Relaxed point defects in MgIn2SnAs4 (I-42m)

Each is one defect in a periodic cell, named by the atoms that it adds and removes. Nearby atoms may have rearranged, and its site needn't be the most stable one. Unless it was free, the lattice is the bulk crystal's, which may come from another functional.

Ni in place of one Sn atom (As24In12Mg6NiSn5, charge -2, atomic moments summing to 1.6 μB), loosely relaxed in r2SCAN+rVV10:
48
Lattice="3.0373 -9.112 -6.0099 3.0373 9.112 -6.0099 9.112 -3.0373 6.0099" pbc="T T T"
Mg 6.085 -0.006 -11.996
In 6.15 -2.984 -8.943
In 9.021 -0.077 -8.911
In 6.019 2.942 -8.902
As 4.551 -4.547 -7.486
As 7.401 -1.373 -7.296
As 4.71 1.32 -7.299
Mg 9.044 -2.98 -6.067
Mg 3.109 2.976 -6.066
Sn 6.072 -6.107 -6.026
Mg 3.046 -3.042 -5.958
Sn 12.135 -0.003 -5.988
Mg 9.082 3.024 -5.961
Ni 6.109 0.034 -5.935
As 4.66 -1.421 -4.773
As 7.504 1.428 -4.681
As 7.587 -4.552 -4.555
As 4.556 -7.604 -4.495
As 13.675 -4.557 -4.497
As 10.619 -1.551 -4.521
As 4.546 4.553 -4.528
In 5.992 -2.97 -3.122
In 3.12 -0.079 -3.128
In 9.069 0.065 -3.09
In 6.148 2.99 -3.086
In 9.09 -6.072 -3.008
In 12.16 3.035 -2.983
In 9.107 6.075 -3
In 12.206 -2.979 -2.926
As 10.64 -10.633 -1.464
As 7.573 -7.595 -1.464
As 10.635 -4.576 -1.474
As 4.581 -4.547 -1.502
As 1.549 -1.485 -1.491
As 7.571 -1.509 -1.531
As 4.56 1.505 -1.535
As 10.635 1.492 -1.474
As 7.57 4.56 -1.472
Sn 3.046 -3.05 -0.005
Sn 9.1 -3.023 -0.034
Mg 6.056 -0.005 -0.031
Sn 9.126 3.045 0.011
As 10.648 -7.628 1.524
As 7.598 -4.556 1.479
As 4.537 -1.495 1.503
As 10.642 -1.517 1.456
As 7.577 1.506 1.47
In 9.127 -0.003 3

Ni in place of one Sn atom (As24In12Mg6NiSn5, atomic moments summing to 1.5 μB), loosely relaxed in r2SCAN+rVV10:
48
Lattice="3.0373 -9.112 -6.0099 3.0373 9.112 -6.0099 9.112 -3.0373 6.0099" pbc="T T T"
In 6.099 -2.99 -8.964
In 9.066 -0.022 -8.951
In 6.064 2.985 -8.952
As 4.556 -4.541 -7.478
As 7.416 -1.343 -7.354
As 4.751 1.332 -7.36
Sn 6.086 -6.082 -6.02
Mg 3.097 -3.002 -5.951
Mg 9.07 -2.973 -6.028
Ni 6.061 -0.02 -6.001
Mg 3.089 2.977 -6.038
Mg 9.048 2.983 -5.974
Sn 6.074 6.074 -6.006
As 4.718 -1.366 -4.689
As 7.422 1.345 -4.708
As 4.565 -7.595 -4.522
As 13.677 -4.55 -4.54
As 7.6 -4.534 -4.546
As 10.648 -1.523 -4.519
As 4.543 4.554 -4.529
In 6.038 -2.997 -3.056
In 3.083 -0.046 -3.068
In 9.05 0.025 -3.068
In 6.102 2.977 -3.071
In 9.111 -6.07 -2.999
In 12.147 3.028 -2.985
In 9.108 6.073 -2.997
In 12.197 -3.029 -2.94
As 10.646 -10.629 -1.479
As 7.585 -7.581 -1.459
As 10.641 -4.573 -1.455
As 4.572 -4.545 -1.484
As 1.536 -1.503 -1.493
As 7.578 -1.519 -1.494
As 4.556 1.505 -1.51
As 10.617 1.481 -1.493
As 7.556 4.551 -1.497
Sn 9.132 -9.1 0.009
Sn 9.087 -3.054 -0.004
Mg 0.015 0.009 0
Mg 6.051 -0.007 -0.016
Sn 9.102 3.034 0.011
As 10.665 -7.594 1.513
As 7.564 -4.588 1.481
As 4.538 -1.505 1.509
As 10.64 -1.533 1.456
As 7.575 1.501 1.474
In 9.129 0.006 3.003

Ni in place of one Sn atom (As24In12Mg6NiSn5, charge +2), relaxed in r2SCAN+rVV10:
48
Lattice="3.0373 -9.112 -6.0099 3.0373 9.112 -6.0099 9.112 -3.0373 6.0099" pbc="T T T"
In 6.101 -3.006 -8.959
In 6.096 3.005 -8.966
In 9.099 -0.012 -8.935
As 4.58 -4.55 -7.458
As 4.756 1.366 -7.352
As 7.458 -1.382 -7.329
Ni 6.077 -0.019 -6.084
Sn 6.089 -6.076 -5.976
Mg 3.146 -2.973 -5.967
Mg 9.137 -3.01 -6.023
Mg 9.027 2.974 -6.02
As 4.833 -1.253 -4.667
As 7.33 1.271 -4.695
As 4.533 4.558 -4.569
As 4.567 -7.628 -4.504
As 13.706 -4.552 -4.542
As 7.634 -4.538 -4.534
As 10.685 -1.524 -4.52
In 3.066 0.035 -3.062
In 9.072 -0.023 -3.065
In 6.043 3.007 -3.057
In 9.133 -6.079 -2.971
In 6.124 -2.995 -3.034
In 12.212 -3.057 -2.936
As 10.658 -10.639 -1.485
As 4.576 -4.511 -1.508
As 1.556 -1.498 -1.54
As 7.579 -1.487 -1.462
As 4.556 1.514 -1.485
As 10.598 1.509 -1.54
As 7.575 4.533 -1.524
As 7.601 -7.591 -1.436
As 10.656 -4.56 -1.435
Mg 12.162 -0.024 -0.067
Sn 9.173 -9.102 0.011
Sn 9.085 -3.058 0.005
Sn 3.039 -3.014 -0.01
Mg 0.032 0 -0.024
Mg 6.048 0.014 0.021
Sn 9.106 3.036 0.017
As 10.631 -1.503 1.436
As 10.701 -7.571 1.504
As 7.546 -4.599 1.466
As 4.535 -1.509 1.518
As 7.589 1.512 1.492
In 9.117 -6.079 2.994
In 6.081 -3.038 3.003
In 9.127 0.014 3.02

Ni in place of one Sn atom (As24In12Mg6NiSn5, charge -4), loosely relaxed in r2SCAN+rVV10:
48
Lattice="3.0373 -9.112 -6.0099 3.0373 9.112 -6.0099 9.112 -3.0373 6.0099" pbc="T T T"
Mg 6.073 0.002 -11.954
In 6.225 -2.968 -8.927
In 9.027 -0.146 -8.937
In 5.936 2.948 -8.92
As 4.567 -4.507 -7.473
As 7.43 -1.354 -7.273
As 4.708 1.357 -7.263
Mg 9.052 -2.971 -6.106
Mg 3.103 2.981 -6.087
Sn 6.072 -6.098 -6.008
Ni 6.073 -0.002 -6.028
Sn 12.125 0.029 -5.998
Sn 6.082 6.016 -6.004
Mg 3.112 -2.94 -5.939
Mg 9.027 2.942 -5.939
As 4.744 -1.333 -4.739
As 7.406 1.322 -4.747
As 4.555 -7.588 -4.471
As 7.59 -4.52 -4.55
As 10.604 -1.526 -4.544
As 4.555 4.512 -4.513
As 13.679 -4.55 -4.444
In 5.93 -2.985 -3.099
In 3.115 -0.136 -3.096
In 9.018 0.088 -3.118
In 6.194 2.935 -3.106
In 9.094 -6.045 -3.002
In 12.145 3.015 -2.967
In 9.116 6.061 -3.008
In 12.223 -2.888 -2.926
As 10.643 -10.625 -1.465
As 7.559 -7.598 -1.501
As 4.557 -4.61 -1.491
As 10.661 -4.54 -1.484
As 7.588 -1.544 -1.541
As 4.546 1.513 -1.53
As 10.609 1.477 -1.461
As 7.578 4.55 -1.473
As 1.514 -1.513 -1.44
Mg 6.085 -0.003 -0.072
Sn 9.108 -3.029 -0.011
Sn 9.147 3.068 0.023
As 10.66 -7.554 1.469
As 7.581 -4.601 1.471
As 4.582 -1.516 1.451
As 10.66 -1.521 1.485
As 7.58 1.513 1.471
In 9.147 0.017 3.011

Ni in place of one Sn atom (As24In12Mg6NiSn5, charge -3, atomic moments summing to 0.8 μB), loosely relaxed in r2SCAN+rVV10:
48
Lattice="3.0373 -9.112 -6.0099 3.0373 9.112 -6.0099 9.112 -3.0373 6.0099" pbc="T T T"
Mg 6.074 0.004 -11.968
In 6.186 -2.965 -8.941
In 9.033 -0.102 -8.947
In 5.976 2.96 -8.938
As 4.563 -4.518 -7.484
As 7.408 -1.326 -7.307
As 4.74 1.329 -7.32
Mg 9.026 -2.953 -6.079
Mg 3.132 2.953 -6.066
Sn 6.079 -6.093 -6.026
Ni 6.068 0.006 -5.981
Sn 12.127 0.019 -6.003
Sn 6.082 6.028 -6.005
Mg 3.085 -2.982 -5.946
Mg 9.064 2.975 -5.948
As 4.693 -1.387 -4.719
As 7.468 1.367 -4.728
As 4.562 -7.582 -4.499
As 13.668 -4.552 -4.477
As 7.58 -4.526 -4.547
As 10.608 -1.526 -4.534
As 4.553 4.528 -4.506
In 5.944 -2.988 -3.084
In 3.108 -0.124 -3.084
In 9.033 0.082 -3.092
In 6.184 2.944 -3.098
In 9.098 -6.05 -3.013
In 12.147 3.019 -2.967
In 9.108 6.067 -2.997
In 12.206 -2.927 -2.936
As 10.644 -10.625 -1.467
As 7.57 -7.589 -1.497
As 4.565 -4.598 -1.485
As 10.653 -4.554 -1.482
As 7.584 -1.539 -1.53
As 4.555 1.508 -1.53
As 10.63 1.465 -1.454
As 7.56 4.559 -1.467
As 1.519 -1.507 -1.446
Mg 6.076 -0.008 -0.056
Sn 9.108 -3.032 -0.014
Sn 9.137 3.056 0.011
As 10.647 -7.578 1.483
As 7.588 -4.582 1.483
As 4.564 -1.51 1.471
As 10.659 -1.531 1.48
As 7.581 1.511 1.465
In 9.143 0.012 3.001

Ni in place of one Sn atom (As24In12Mg6NiSn5, charge -1, atomic moments summing to 2.1 μB), loosely relaxed in r2SCAN+rVV10:
48
Lattice="3.0373 -9.112 -6.0099 3.0373 9.112 -6.0099 9.112 -3.0373 6.0099" pbc="T T T"
Mg 6.088 -0.003 -12.003
In 6.132 -2.99 -8.94
In 9.06 -0.053 -8.932
In 6.04 2.984 -8.935
As 4.557 -4.548 -7.472
As 7.468 -1.395 -7.319
As 4.698 1.388 -7.327
Mg 3.069 3.001 -6.054
Sn 6.075 -6.097 -6.007
Mg 3.092 -2.999 -5.958
Mg 9.087 -3.005 -6.044
Ni 6.066 -0.011 -6.034
Mg 9.045 2.987 -5.981
As 4.711 -1.371 -4.699
As 7.422 1.357 -4.711
As 4.556 -7.607 -4.493
As 13.68 -4.553 -4.504
As 7.599 -4.548 -4.541
As 10.642 -1.533 -4.519
As 4.537 4.557 -4.529
In 6.031 -2.985 -3.081
In 3.093 -0.049 -3.09
In 9.043 0.035 -3.092
In 6.104 2.972 -3.084
In 9.107 -6.074 -2.999
In 12.152 3.032 -2.991
In 9.11 6.07 -3.002
In 12.204 -2.992 -2.927
As 10.645 -10.638 -1.468
As 7.585 -7.588 -1.457
As 10.645 -4.57 -1.464
As 4.575 -4.539 -1.493
As 1.538 -1.495 -1.493
As 7.577 -1.513 -1.504
As 4.551 1.506 -1.508
As 10.61 1.489 -1.5
As 7.566 4.538 -1.498
Sn 9.124 -9.105 0.015
Sn 3.039 -3.04 0
Sn 9.091 -3.046 -0.02
Mg 6.058 -0.004 -0.021
Sn 9.118 3.042 0.01
As 10.667 -7.592 1.507
As 7.57 -4.584 1.473
As 4.545 -1.501 1.502
As 10.631 -1.525 1.459
As 7.581 1.505 1.475
In 9.126 0 3.006

Ni in place of one Sn atom (As24In12Mg6NiSn5, charge +1, atomic moments summing to 0.7 μB), loosely relaxed in r2SCAN+rVV10:
48
Lattice="3.0373 -9.112 -6.0099 3.0373 9.112 -6.0099 9.112 -3.0373 6.0099" pbc="T T T"
In 6.077 -2.99 -8.928
In 9.057 -0.009 -8.892
In 6.079 2.989 -8.907
As 4.542 -4.563 -7.466
As 7.405 -1.372 -7.285
As 4.733 1.332 -7.301
Mg 3.054 -9.102 -6.01
Sn 6.067 -6.098 -6.004
Mg 3.057 -3.041 -5.953
Mg 9.093 -3 -5.99
Ni 6.074 -0.001 -5.99
Sn 12.169 -0.001 -5.969
Mg 3.063 3.042 -6.047
Mg 9.051 3.036 -5.964
As 4.705 -1.358 -4.752
As 7.394 1.365 -4.708
As 4.549 -7.616 -4.48
As 7.593 -4.559 -4.538
As 13.684 -4.54 -4.52
As 10.651 -1.529 -4.486
As 4.535 4.594 -4.536
In 6.07 -2.971 -3.085
In 3.076 0.016 -3.117
In 9.063 0.044 -3.072
In 6.078 3.029 -3.065
In 9.095 -6.088 -2.975
In 9.102 6.094 -2.985
In 12.194 -3.05 -2.902
As 10.64 -10.627 -1.462
As 4.57 -4.493 -1.489
As 1.553 -1.462 -1.529
As 7.554 -1.474 -1.506
As 4.552 1.512 -1.524
As 10.603 1.531 -1.509
As 7.557 4.564 -1.491
As 7.574 -7.58 -1.404
As 10.618 -4.579 -1.438
Sn 3.03 -2.986 0.003
Sn 9.072 -3.024 -0.025
Mg 6.03 0.015 0.001
Sn 9.093 3.052 0.031
As 10.621 -1.49 1.423
As 7.561 -4.544 1.481
As 4.52 -1.478 1.542
As 7.566 1.511 1.485
As 10.654 -7.608 1.557
In 9.106 -6.045 3.018
In 9.106 0.005 3.01
